Relaxed structures from a DFT study of these cases:
- a Ga dangling bond (backed by three N) with added F near the interface of Al2O3 on Al0.25Ga0.75N(0001)
- a Ga dangling bond (backed by three N) near the interface of Al2O3 on Al0.25Ga0.75N(0001)

They can include metastable forms and reference structures, such as a clean host or a free molecule. Learned potentials proposed many of the starting structures, and made any amorphous part.

A periodic cell (Al71FGa56H4N75O79, charge +3), relaxed in r2SCAN:
286
Lattice="11.4785 0 0 -0.4415 11.47 0 -0.3357 -0.4538 23.5157" pbc="T T T"
N 0.735 10.072 0.006
N 0.282 1.685 0.145
N 2.52 4.044 0.093
N 10.927 4.796 0.105
N 7.836 5.507 0.066
N 8.689 2.398 0.164
N 5.593 3.237 0.151
N 4.706 6.298 0.198
N 6.908 8.595 0.185
N 3.951 9.314 0.221
N 6.513 0.167 0.305
Al 5.172 1.492 0.344
N 1.722 7.097 0.271
N 10.015 7.846 0.313
N 9.083 10.919 0.325
N 3.416 0.885 0.361
Ga 2.034 2.292 0.647
Ga 10.432 3.023 0.747
Ga 7.375 3.75 0.707
Ga 2.488 10.461 0.665
Ga 4.295 4.505 0.792
Ga 1.19 5.282 0.79
Ga 9.562 6.011 0.799
Ga 6.534 6.766 0.778
Al 3.479 7.568 0.834
Ga 0.315 8.338 0.839
Ga 10.923 11.337 0.781
Al 8.273 0.722 0.895
Ga 8.651 9.087 0.898
Al 5.655 9.818 0.869
Al 3.345 0.881 2.391
N 4.949 2.031 2.502
N 2.071 2.204 2.654
N 10.503 2.97 2.708
N 7.479 3.781 2.706
N 6.533 6.772 2.741
N 3.384 7.599 2.727
N 2.474 10.579 2.657
N 10.953 11.372 2.733
N 8.267 0.67 2.781
N 5.192 0.818 2.831
N 4.276 4.616 2.753
N 1.238 5.306 2.751
N 9.642 6.029 2.758
N 0.381 8.3 2.784
N 8.733 9.085 2.822
N 5.694 9.802 2.764
Ga 0.344 1.695 3.346
Ga 2.543 3.978 3.33
Ga 3.857 9.39 3.341
Ga 8.745 2.474 3.379
Ga 5.731 3.538 3.369
Ga 10.957 4.747 3.377
Ga 7.894 5.547 3.374
Ga 4.737 6.375 3.37
Al 1.678 7.051 3.364
Ga 10.082 7.806 3.387
Ga 6.985 8.516 3.42
Ga 0.782 10.097 3.392
Ga 9.207 10.869 3.396
Al 6.707 -0.045 3.48
N 6.583 0.127 5.325
N 0.312 1.71 5.317
N 8.787 2.463 5.334
N 5.663 3.236 5.282
N 2.561 3.966 5.292
N 10.94 4.699 5.344
N 7.832 5.552 5.325
N 4.806 6.323 5.327
N 1.677 7.041 5.268
N 10.048 7.836 5.339
N 3.853 9.403 5.301
N 0.84 10.131 5.343
N 7.006 8.551 5.373
N 9.204 10.825 5.353
F 3.395 0.774 5.478
Ga 4.319 4.529 5.927
Ga 9.629 6.031 5.946
Al 6.547 6.801 5.94
Ga 3.435 7.574 5.936
Ga -0.072 -0.099 5.998
Ga 8.373 0.664 5.992
Ga 5.455 1.492 5.994
Al 10.492 2.967 5.97
Ga 7.471 3.763 5.958
Ga 1.218 5.286 5.964
Ga 0.348 8.316 5.955
Al 8.752 9.073 5.957
Ga 5.644 9.811 5.983
Al 2.532 10.506 5.998
Ga 1.918 2.367 6.061
N 4.282 4.494 7.848
N 6.549 6.8 7.816
N 8.769 9.094 7.844
N -0.042 -0.055 7.94
N 8.308 0.699 7.922
N 5.183 1.446 7.859
N 10.514 2.898 7.871
N 7.456 3.694 7.889
N 1.268 5.223 7.927
N 9.635 6.008 7.878
N 3.442 7.624 7.876
N 0.362 8.314 7.894
N 5.596 9.86 7.903
N 2.579 10.599 7.85
N 2.065 2.231 7.951
Ga 4.774 6.308 8.441
Ga 3.41 0.913 8.534
Al 8.767 2.445 8.505
Ga 5.646 3.255 8.482
Al 2.59 3.99 8.525
Ga 10.921 4.719 8.534
Ga 7.86 5.526 8.501
Ga 1.69 7.053 8.534
Ga 10.073 7.788 8.536
Ga 6.987 8.602 8.48
Al 3.87 9.363 8.517
Ga 9.213 10.867 8.546
Ga 6.53 0.17 8.551
Al 0.322 1.677 8.595
Ga 0.809 10.083 8.58
N 4.777 6.278 10.345
N 8.791 2.46 10.375
N 5.618 3.267 10.394
N 2.666 3.98 10.412
N 7.826 5.531 10.434
N 6.954 8.688 10.399
N 3.863 9.407 10.393
N 6.469 0.2 10.487
N 3.38 0.891 10.482
N 0.314 1.677 10.517
N 10.891 4.692 10.493
N 1.702 7.027 10.493
N 10.076 7.757 10.471
N 0.858 10.043 10.523
N 9.226 10.878 10.475
Ga 7.424 3.714 10.946
Ga 1.245 5.202 10.92
Al 4.398 4.564 11.008
Ga 6.513 6.853 10.986
Ga 3.502 7.589 11.006
Ga 8.759 9.099 11.032
Al 5.61 9.894 11.012
Ga 8.293 0.678 11.101
Ga 5.135 1.512 11.058
Ga 2.094 2.229 11.093
Al 10.471 2.929 11.075
Al 2.562 10.595 11.13
Ga -0.053 -0.189 11.221
Ga 9.555 6.008 11.196
Ga 0.35 8.253 11.174
H 8.312 0.666 12.631
O 4.775 4.774 12.749
O 1.178 4.996 12.741
O 6.604 7.322 12.746
O 5.354 9.884 12.741
O 7.353 3.358 12.767
O 3.872 7.453 12.799
O 9.072 8.95 12.845
O 4.736 2.035 12.855
O 10.419 2.979 12.89
O 2.599 10.787 12.913
O 1.869 2.427 12.998
O 9.015 6.099 13.013
O -0.239 10.721 13.008
O 0.243 7.875 13.062
Al 5.703 3.397 13.629
Al 8.159 7.635 13.578
Al 0.519 3.573 13.689
Al 5.325 8.267 13.709
Al 8.778 2.845 13.763
Al 3.991 6.005 13.829
Al 0.847 6.378 13.804
Al 4.179 10.714 13.822
Al 3.319 2.179 13.991
Al 10.577 9.185 13.969
Al 1.146 11.158 14.202
O 8.691 1.277 14.631
O -0.353 5.353 14.616
O 2.406 6.164 14.684
O 5.55 0.389 14.799
O 4.133 3.583 14.817
Al 9.344 5.694 14.792
O 6.962 8.552 14.768
O 5.101 6.758 14.943
O 4.23 9.286 14.852
O 3.092 0.699 14.995
O 9.611 7.589 14.994
O 0.431 0.8 15.07
O 6.678 2.912 15.095
O 9.043 3.943 15.071
O 0.756 9.647 15.133
O 9.476 10.18 15.136
Al 10.159 0.433 15.271
Al 7.043 1.084 15.432
O 0.863 3.357 15.421
O 7.54 5.853 15.511
Al 7.994 9.543 15.855
Al 6.515 7.224 16.02
Al 7.509 4.141 16.17
Al 4.511 0.745 16.314
Al -0.122 4.741 16.35
Al 2.344 6.338 16.447
O 7.266 11.016 16.417
Al 0.529 1.933 16.538
Al 4.022 9.005 16.53
Al 4.352 3.881 16.554
O 10.3 1.272 16.798
O 9.744 5.69 16.845
O 2.51 8.086 16.769
Al 0.984 9.1 16.776
O 0.734 6.131 16.926
Al 9.646 7.471 16.892
O 6.125 1.333 17.032
O 7.988 8.164 16.992
O 3.804 2.276 17.059
O 5.925 4.455 17.19
O 5.306 7.954 17.229
O 3.253 5.091 17.314
O 10.806 8.765 17.311
O 3.93 10.648 17.263
O -0.218 3.406 17.568
O 8.469 3.704 17.677
Al 7.147 0.297 17.928
O 1.521 1.323 17.978
Al 9.59 2.382 17.958
O 1.572 9.813 18.365
Al 9.06 5.251 18.559
O 8.451 1.125 18.673
Al 3.151 2.212 18.67
O 9.714 7.131 18.895
Al 5.061 7.586 18.943
Al 5.878 4.578 18.984
Al 10.219 9.164 18.977
Al 1.443 -0.106 19.053
Al 4.07 10.56 19.121
O 5.869 10.717 19.081
O 2.083 3.563 19.247
Al 2.919 5.209 19.233
O 8.64 10.025 19.219
O -0.679 10.895 19.168
Al 0.242 3.357 19.349
O 4.641 5.924 19.307
O 3.741 8.743 19.301
O 3.403 0.544 19.436
O 1.682 6.554 19.385
O 10.55 2.037 19.487
O 4.758 3.206 19.458
O 10.61 4.832 19.532
Al 1.936 8.36 19.518
Al 9.807 0.378 19.561
O 7.499 5.128 19.571
Al -0.189 6.569 19.698
Al 7.066 9.614 19.723
O 6.486 8.011 19.809
O 0.11 8.436 19.955
O 1.55 -0.323 20.987
Al 5.197 2.876 21.212
O 0.522 3.504 21.233
O 3.051 5.013 21.16
O 3.965 10.569 21.227
Al 3.166 0.378 21.286
O 9.252 0.525 21.297
O 6.632 1.931 21.28
O 2.033 8.615 21.34
O 5.77 4.64 21.43
O 3.44 2.157 21.512
O 8.887 3.744 21.472
Al 7.564 5.042 21.498
O 10.809 6.288 21.468
O 7.171 9.692 21.504
O 7.991 6.833 21.603
O 4.812 7.546 21.592
O 9.969 9.191 21.592
Al 0.425 9.502 21.571
Al 2.223 3.554 21.719
Al 10.557 4.459 21.687
Al 6.607 7.988 21.745
Al 8.283 2.021 21.77
Al 4.46 5.803 21.843
Al 3.669 8.919 21.86
Al 9.601 7.452 21.997
Al 8.702 10.388 22.015
H -0.101 1.213 22.64
H 6.308 -0.399 22.804
H 1.347 6.662 22.765

A periodic cell (Al71FGa56H4N75O79, charge -1), relaxed in r2SCAN:
286
Lattice="11.4785 0 0 -0.4415 11.47 0 -0.3357 -0.4538 23.5157" pbc="T T T"
N 5.568 3.172 0.036
N 0.791 10.087 0.037
N 2.53 4.028 0.087
N 10.946 4.796 0.119
N 7.84 5.49 0.067
N 0.343 1.687 0.165
N 8.714 2.397 0.15
N 4.712 6.29 0.199
N 6.918 8.588 0.177
N 3.962 9.312 0.225
N 6.519 0.165 0.319
N 1.733 7.088 0.275
N 10.037 7.843 0.324
N 9.085 10.916 0.306
Al 5.149 1.452 0.748
Ga 2.175 2.201 0.688
Ga 7.34 3.714 0.699
Ga 2.573 10.609 0.732
Ga 10.47 3.002 0.757
Ga 4.316 4.464 0.77
Ga 1.219 5.26 0.808
Ga 9.567 6 0.82
Ga 6.537 6.762 0.785
Al 3.486 7.571 0.846
Ga 10.935 11.339 0.783
Al 8.267 0.717 0.883
Ga 0.352 8.359 0.857
Ga 8.662 9.092 0.902
Al 5.663 9.833 0.86
N 2.156 2.264 2.608
N 2.602 10.59 2.646
N 5.132 1.383 2.688
N 10.494 2.978 2.705
N 7.381 3.722 2.694
N 4.324 4.497 2.727
N 6.521 6.796 2.739
N 3.4 7.538 2.733
N 5.672 9.885 2.747
N 10.874 11.351 2.692
N 8.213 0.688 2.76
N 1.226 5.319 2.758
N 9.601 6.012 2.769
N 0.383 8.296 2.792
N 8.714 9.078 2.817
Al 6.477 0.186 3.35
Ga 5.617 3.174 3.331
Ga 2.546 3.993 3.325
Ga 3.878 9.347 3.334
Al 3.351 0.908 3.374
Ga 0.364 1.696 3.352
Ga 8.724 2.474 3.361
Ga 10.944 4.745 3.385
Ga 7.824 5.496 3.363
Ga 4.754 6.278 3.358
Al 1.677 7.049 3.38
Ga 10.067 7.807 3.388
Ga 6.95 8.576 3.412
Ga 0.807 10.124 3.394
Ga 9.142 10.889 3.38
F 1.739 0.469 4.095
N 6.551 0.178 5.255
N 8.771 2.488 5.327
N 5.661 3.231 5.294
N 2.546 3.97 5.293
N 7.809 5.552 5.32
N 4.796 6.314 5.32
N 1.668 7.018 5.283
N 10.027 7.832 5.343
N 3.846 9.385 5.299
N 9.181 10.838 5.344
N 3.538 0.926 5.371
N 0.257 1.781 5.38
N 10.918 4.721 5.352
N 6.991 8.563 5.367
N 0.817 10.042 5.401
Ga 8.307 0.68 5.928
Ga 2.107 2.176 5.95
Ga 7.415 3.746 5.925
Ga 4.318 4.501 5.891
Ga 1.226 5.24 5.949
Ga 9.6 6.033 5.926
Al 6.529 6.81 5.915
Ga 3.427 7.584 5.915
Al 8.74 9.091 5.932
Ga 5.634 9.875 5.916
Al 2.558 10.641 5.933
Ga -0.07 -0.078 5.953
Ga 5.244 1.447 5.954
Al 10.479 2.986 5.981
Ga 0.342 8.293 5.965
N 4.275 4.496 7.842
N 6.538 6.81 7.807
N 8.759 9.1 7.835
N 2.577 10.604 7.846
N -0.049 -0.051 7.931
N 8.301 0.709 7.898
N 5.198 1.455 7.909
N 2.067 2.229 7.946
N 10.491 2.921 7.895
N 7.446 3.707 7.888
N 1.257 5.221 7.938
N 9.619 6.016 7.876
N 3.437 7.624 7.878
N 0.349 8.297 7.92
N 5.592 9.879 7.874
Ga 4.761 6.3 8.415
Ga 6.968 8.621 8.442
Ga 6.524 0.19 8.522
Ga 3.413 0.924 8.505
Al 0.335 1.693 8.538
Al 8.75 2.453 8.48
Ga 5.639 3.248 8.46
Al 2.579 3.967 8.486
Ga 10.911 4.728 8.518
Ga 7.845 5.527 8.476
Ga 1.687 7.046 8.516
Ga 10.058 7.793 8.519
Al 3.863 9.379 8.478
Ga 0.815 10.091 8.532
Ga 9.208 10.887 8.503
N 4.773 6.281 10.341
N 8.778 2.467 10.368
N 5.612 3.279 10.399
N 2.661 3.982 10.402
N 7.819 5.539 10.429
N 6.945 8.697 10.383
N 3.865 9.414 10.38
N 6.475 0.202 10.489
N 3.378 0.89 10.49
N 0.308 1.683 10.501
N 10.881 4.701 10.495
N 1.701 7.027 10.497
N 10.064 7.76 10.47
N 0.858 10.045 10.51
N 9.221 10.884 10.456
Ga 7.412 3.72 10.93
Ga 1.242 5.199 10.898
Ga 5.132 1.515 11.032
Al 10.465 2.931 11.049
Al 4.388 4.567 10.994
Ga 6.509 6.866 10.961
Ga 3.501 7.599 10.979
Ga 8.753 9.109 11.006
Al 5.604 9.906 10.998
Ga 8.291 0.683 11.079
Ga 2.092 2.227 11.061
Ga 0.346 8.259 11.146
Al 2.56 10.601 11.115
Ga -0.052 -0.182 11.183
Ga 9.546 6.011 11.183
H 8.336 0.691 12.614
O 1.173 4.988 12.731
O 6.602 7.335 12.732
O 5.348 9.898 12.741
O 7.344 3.371 12.766
O 4.745 4.767 12.757
O 3.876 7.477 12.786
O 9.068 8.962 12.832
O 4.742 2.026 12.859
O 10.415 2.973 12.88
O 2.599 10.786 12.917
O 1.877 2.42 12.991
O 9.006 6.105 13.017
O -0.241 10.726 12.994
O 0.236 7.876 13.056
Al 5.695 3.392 13.631
Al 8.161 7.644 13.561
Al 0.525 3.555 13.669
Al 5.326 8.283 13.701
Al 8.771 2.848 13.752
Al 3.988 6.03 13.808
Al 0.836 6.372 13.787
Al 4.177 10.725 13.835
Al 10.578 9.194 13.948
Al 3.324 2.17 13.99
Al 1.144 11.162 14.188
O 8.687 1.282 14.633
O -0.364 5.353 14.602
O 2.406 6.174 14.659
O 5.542 0.397 14.823
O 4.142 3.547 14.847
Al 9.335 5.701 14.803
O 6.967 8.556 14.76
O 5.105 6.766 14.924
O 4.246 9.298 14.871
O 3.092 0.702 15.008
O 9.601 7.601 14.993
O 0.436 0.808 15.054
O 6.679 2.911 15.096
O 9.029 3.948 15.06
O 0.754 9.658 15.126
O 9.477 10.193 15.122
Al 10.167 0.446 15.26
Al 7.041 1.087 15.442
O 0.868 3.356 15.403
O 7.524 5.847 15.528
Al 8.005 9.542 15.848
Al 6.511 7.23 16.016
Al 7.497 4.135 16.186
Al -0.114 4.741 16.331
Al 4.504 0.758 16.361
Al 2.352 6.355 16.426
O 7.265 11.009 16.412
Al 0.557 1.927 16.553
Al 4.35 3.868 16.589
Al 4.029 9.029 16.563
O 2.512 8.104 16.735
O 10.311 1.278 16.783
O 9.745 5.693 16.819
Al 0.989 9.122 16.777
O 0.735 6.146 16.879
Al 9.651 7.476 16.912
O 6.146 1.338 17.044
O 7.987 8.167 16.984
O 3.814 2.274 17.14
O 5.931 4.423 17.232
O 5.311 7.946 17.221
O 3.265 5.119 17.287
O 10.807 8.784 17.301
O 3.948 10.662 17.296
O -0.207 3.408 17.545
O 8.488 3.702 17.667
Al 7.161 0.289 17.937
O 1.503 1.315 17.984
Al 9.611 2.386 17.951
O 1.569 9.811 18.362
O 8.483 1.113 18.649
Al 9.076 5.249 18.558
Al 3.287 2.243 18.831
O 9.722 7.128 18.863
Al 5.068 7.577 18.944
Al 10.267 9.204 18.983
Al 1.516 -0.081 19.099
Al 5.892 4.545 19.059
O 5.896 10.701 19.083
O 2.104 3.593 19.204
Al 2.924 5.225 19.239
O 3.742 8.727 19.248
O 8.67 10.024 19.188
Al 4.08 10.57 19.216
O -0.639 10.919 19.183
Al 0.273 3.369 19.333
O 4.649 5.914 19.289
O 1.684 6.564 19.349
O 3.4 0.529 19.461
O 10.557 2.062 19.479
O 4.795 3.188 19.528
O 10.643 4.851 19.474
Al 1.945 8.367 19.52
Al 9.841 0.392 19.561
O 7.53 5.122 19.574
Al -0.184 6.574 19.691
Al 7.103 9.593 19.709
O 6.507 7.995 19.787
O 0.12 8.427 19.948
O 1.582 -0.347 21.005
O 6.708 1.991 21.212
O 0.538 3.537 21.206
O 3.042 5.049 21.155
O 3.981 10.525 21.174
O 9.279 0.522 21.281
O 2.051 8.586 21.333
O 3.393 2.209 21.405
Al 5.221 2.846 21.436
O 5.788 4.673 21.414
Al 3.178 0.375 21.549
O 8.931 3.762 21.468
Al 7.586 5.04 21.523
O 10.809 6.283 21.452
O 7.213 9.67 21.477
O 8.014 6.836 21.6
O 4.824 7.547 21.567
O 9.998 9.19 21.593
Al 0.47 9.515 21.621
Al 2.233 3.568 21.737
Al 10.586 4.462 21.732
Al 8.324 2.033 21.775
Al 6.621 7.984 21.752
Al 4.464 5.809 21.854
Al 3.675 8.913 21.891
Al 9.622 7.456 22.017
Al 8.723 10.388 22.015
H -0.016 1.216 22.66
H 6.205 -0.3 22.809
H 1.364 6.657 22.77
N 3.149 0.431 23.505

A periodic cell (Al71FGa56H4N75O79, net moment 1 μB), relaxed in r2SCAN:
286
Lattice="11.4785 0 0 -0.4415 11.47 0 -0.3357 -0.4538 23.5157" pbc="T T T"
N 3.479 0.887 0.006
N 5.566 3.186 0.019
N 0.785 10.092 0.044
N 8.708 2.402 0.129
N 2.519 3.999 0.114
N 10.938 4.801 0.096
N 7.829 5.499 0.051
N 0.344 1.696 0.163
N 4.699 6.294 0.197
N 6.903 8.596 0.177
N 6.521 0.162 0.293
N 1.733 7.073 0.251
N 10.017 7.844 0.298
N 3.931 9.333 0.253
N 9.089 10.922 0.302
Al 5.169 1.464 0.702
Ga 2.168 2.18 0.713
Ga 10.459 3.014 0.727
Ga 7.338 3.723 0.67
Ga 2.548 10.629 0.747
Ga 4.31 4.467 0.758
Ga 1.208 5.252 0.793
Ga 9.556 6.001 0.791
Ga 6.526 6.765 0.772
Al 3.474 7.576 0.841
Ga 0.337 8.332 0.799
Ga 10.928 11.356 0.756
Al 8.265 0.725 0.857
Ga 8.652 9.095 0.882
Al 5.65 9.841 0.855
N 5.177 1.407 2.635
N 8.219 0.693 2.735
N 2.142 2.167 2.688
N 10.496 2.979 2.677
N 7.388 3.734 2.667
N 4.301 4.497 2.719
N 1.228 5.299 2.746
N 9.593 6.01 2.743
N 6.505 6.802 2.728
N 3.381 7.571 2.733
N 0.371 8.269 2.729
N 5.637 9.9 2.746
N 2.522 10.679 2.728
N 10.907 11.393 2.687
N 8.708 9.091 2.8
Al 6.49 0.195 3.328
Al 3.461 0.954 3.317
Ga 0.342 1.704 3.329
Ga 8.721 2.481 3.337
Ga 5.634 3.206 3.302
Ga 2.535 3.972 3.337
Ga 7.817 5.505 3.344
Ga 3.843 9.377 3.349
Ga 0.751 10.101 3.269
Ga 10.934 4.747 3.364
Ga 4.735 6.289 3.35
Al 1.666 7.04 3.36
Ga 10.049 7.798 3.36
Ga 6.935 8.582 3.393
Ga 9.133 10.899 3.368
N 0.271 9.892 5.097
N 6.511 0.188 5.234
N 3.565 1 5.201
N 0.264 1.744 5.273
N 8.767 2.488 5.303
N 5.673 3.275 5.261
N 2.538 3.965 5.29
N 10.917 4.713 5.328
N 7.796 5.553 5.3
N 4.775 6.33 5.31
N 1.662 7.017 5.266
N 9.972 7.792 5.315
N 6.968 8.553 5.346
N 3.822 9.411 5.313
N 9.053 10.844 5.319
Ga 11.239 -0.06 5.947
Ga 8.249 0.701 5.928
Ga 5.257 1.515 5.899
Ga 2.096 2.151 5.921
Al 10.492 2.969 5.93
Ga 7.425 3.758 5.916
Ga 4.308 4.514 5.884
Ga 1.222 5.231 5.943
Ga 9.58 6.002 5.918
Al 6.515 6.803 5.907
Ga 3.412 7.593 5.931
Al 8.712 9.079 5.92
Ga 5.663 9.871 5.92
Ga 0.287 8.204 5.95
Al 2.871 10.81 6.081
F 1.723 -0.065 6.257
N 10.504 2.905 7.849
N 4.278 4.486 7.83
N 6.543 6.799 7.797
N 8.765 9.089 7.82
N -0.109 -0.065 7.935
N 8.283 0.71 7.891
N 5.19 1.457 7.858
N 2.071 2.214 7.92
N 7.455 3.706 7.872
N 1.262 5.222 7.923
N 9.631 6.014 7.863
N 3.454 7.614 7.883
N 0.374 8.318 7.88
N 5.624 9.865 7.872
N 2.715 10.584 7.956
Ga 5.648 3.244 8.449
Ga 4.771 6.282 8.418
Ga 6.989 8.601 8.449
Ga 6.512 0.191 8.519
Al 0.332 1.675 8.531
Al 8.759 2.449 8.465
Al 2.579 3.957 8.474
Ga 10.917 4.715 8.503
Ga 7.855 5.524 8.473
Ga 1.698 7.047 8.515
Ga 10.073 7.797 8.508
Al 3.931 9.334 8.545
Ga 0.846 10.117 8.511
Ga 9.178 10.876 8.523
Ga 3.43 0.944 8.56
N 4.783 6.267 10.339
N 8.79 2.463 10.351
N 5.621 3.267 10.385
N 2.665 3.975 10.389
N 7.829 5.533 10.421
N 6.959 8.684 10.384
N 3.895 9.385 10.425
N 6.472 0.196 10.484
N 3.388 0.896 10.516
N 0.315 1.677 10.49
N 10.889 4.691 10.477
N 1.709 7.024 10.487
N 10.081 7.757 10.455
N 0.873 10.045 10.491
N 9.214 10.876 10.468
Ga 7.422 3.713 10.924
Ga 1.247 5.194 10.89
Al 10.472 2.924 11.045
Al 4.394 4.554 10.99
Ga 6.517 6.853 10.968
Ga 3.511 7.575 11.001
Ga 8.763 9.097 11.012
Al 5.628 9.894 11.022
Ga 8.292 0.684 11.078
Ga 5.144 1.514 11.054
Ga 2.091 2.228 11.074
Ga 0.359 8.26 11.143
Al 2.576 10.59 11.118
Ga -0.046 -0.19 11.176
Ga 9.558 6.005 11.176
H 8.319 0.711 12.611
O 4.756 4.76 12.748
O 1.176 4.99 12.721
O 6.609 7.322 12.735
O 7.351 3.366 12.759
O 3.881 7.454 12.801
O 9.077 8.948 12.832
O 5.375 9.889 12.759
O 4.748 2.03 12.867
O 10.419 2.972 12.872
O 2.61 10.776 12.919
O 1.879 2.428 12.993
O 9.019 6.097 13.008
O 0.246 7.874 13.048
O -0.23 10.719 12.984
Al 5.704 3.395 13.63
Al 8.168 7.632 13.565
Al 8.776 2.841 13.748
Al 0.523 3.565 13.673
Al 5.332 8.265 13.712
Al 3.993 6.004 13.823
Al 0.845 6.372 13.785
Al 4.188 10.711 13.837
Al 10.586 9.19 13.948
Al 3.325 2.178 13.995
Al 1.15 11.16 14.187
O 8.689 1.276 14.631
O -0.353 5.343 14.598
O 2.406 6.163 14.666
O 5.542 0.392 14.821
O 4.141 3.568 14.842
Al 9.343 5.69 14.797
O 6.972 8.544 14.763
O 5.111 6.749 14.932
O 4.248 9.285 14.874
O 3.089 0.708 15.007
O 9.609 7.588 14.99
O 0.436 0.802 15.052
O 6.682 2.909 15.094
O 9.036 3.939 15.058
O 0.756 9.653 15.122
O 9.478 10.185 15.119
Al 10.167 0.438 15.262
Al 7.042 1.082 15.439
O 0.872 3.351 15.406
O 7.533 5.841 15.522
Al 8.004 9.537 15.848
Al 6.517 7.22 16.021
Al 7.501 4.132 16.183
Al -0.11 4.736 16.333
Al 4.505 0.756 16.356
Al 2.351 6.352 16.432
O 7.265 11.004 16.413
Al 0.557 1.923 16.549
Al 4.351 3.873 16.587
Al 4.029 9.026 16.564
O 2.512 8.1 16.74
O 10.315 1.271 16.785
O 9.75 5.684 16.818
Al 0.991 9.12 16.774
O 0.735 6.14 16.889
Al 9.654 7.467 16.905
O 6.145 1.338 17.04
O 7.992 8.161 16.985
O 3.815 2.276 17.126
O 5.931 4.431 17.229
O 5.312 7.944 17.224
O 3.266 5.118 17.297
O 10.808 8.778 17.296
O 3.946 10.661 17.295
O -0.21 3.404 17.547
O 8.486 3.698 17.668
Al 7.157 0.289 17.934
Al 9.61 2.382 17.947
O 1.513 1.322 17.988
O 1.568 9.812 18.361
O 8.481 1.11 18.647
Al 9.074 5.244 18.554
Al 3.261 2.236 18.805
O 9.723 7.118 18.861
Al 5.058 7.578 18.942
Al 10.268 9.204 18.97
Al 1.513 -0.083 19.096
Al 5.882 4.548 19.052
O 5.892 10.703 19.085
O 2.096 3.591 19.205
Al 2.918 5.218 19.242
O 8.67 10.018 19.196
Al 4.077 10.572 19.212
O -0.64 10.919 19.174
Al 0.272 3.361 19.332
O 4.639 5.919 19.308
O 3.737 8.732 19.256
O 1.683 6.563 19.358
O 3.395 0.529 19.467
O 10.554 2.058 19.479
O 4.775 3.195 19.522
O 10.638 4.84 19.492
Al 1.941 8.367 19.519
Al 9.839 0.389 19.554
O 7.521 5.126 19.566
Al -0.183 6.573 19.684
Al 7.097 9.594 19.707
O 6.487 8.001 19.798
O 0.116 8.43 19.945
O 1.571 -0.342 21.01
O 6.695 1.991 21.2
O 0.534 3.523 21.213
O 3.027 5.037 21.171
O 3.974 10.53 21.188
O 9.275 0.524 21.276
O 2.039 8.589 21.339
O 3.389 2.203 21.421
Al 5.21 2.853 21.408
O 5.778 4.679 21.408
O 10.806 6.291 21.446
Al 3.171 0.378 21.539
O 8.918 3.766 21.457
Al 7.574 5.047 21.503
O 7.211 9.673 21.479
O 7.998 6.842 21.59
O 4.804 7.559 21.59
O 10.001 9.197 21.597
Al 0.46 9.517 21.611
Al 8.315 2.036 21.749
Al 2.224 3.553 21.749
Al 10.578 4.466 21.695
Al 6.605 7.991 21.747
Al 4.453 5.812 21.844
Al 3.657 8.924 21.902
Al 9.608 7.458 21.989
Al 8.723 10.391 22.003
H 0.013 1.238 22.656
H 1.384 6.626 22.745
H 6.215 -0.323 22.784
